Relaxed surfaces of TaMnN (P4/nmm)

Miller indices refer to the conventional cell with roughly a = 3.0 Å, c = 7.3 Å. A slab's termination, or an adsorbate's site, needn't be the most stable one. Unless it was free, the lattice is the bulk crystal's, which may come from another functional.

A (001) slab (4 Mn, 4 N and 4 Ta atoms, net moment 1.1 μB), relaxed in r2SCAN:
12
Lattice="3.0391 0 0 0 3.0391 0 0 0 28.0341" pbc="T T F"
N 2.279 2.279 7.478
Ta 0.76 0.76 7.836
Mn 2.279 2.279 9.623
Mn 0.76 0.76 10.955
Ta 2.279 2.279 12.72
N 0.76 0.76 13.05
N 2.279 2.279 14.984
Ta 0.76 0.76 15.315
Mn 2.279 2.279 17.079
Mn 0.76 0.76 18.411
Ta 2.279 2.279 20.198
N 0.76 0.76 20.556
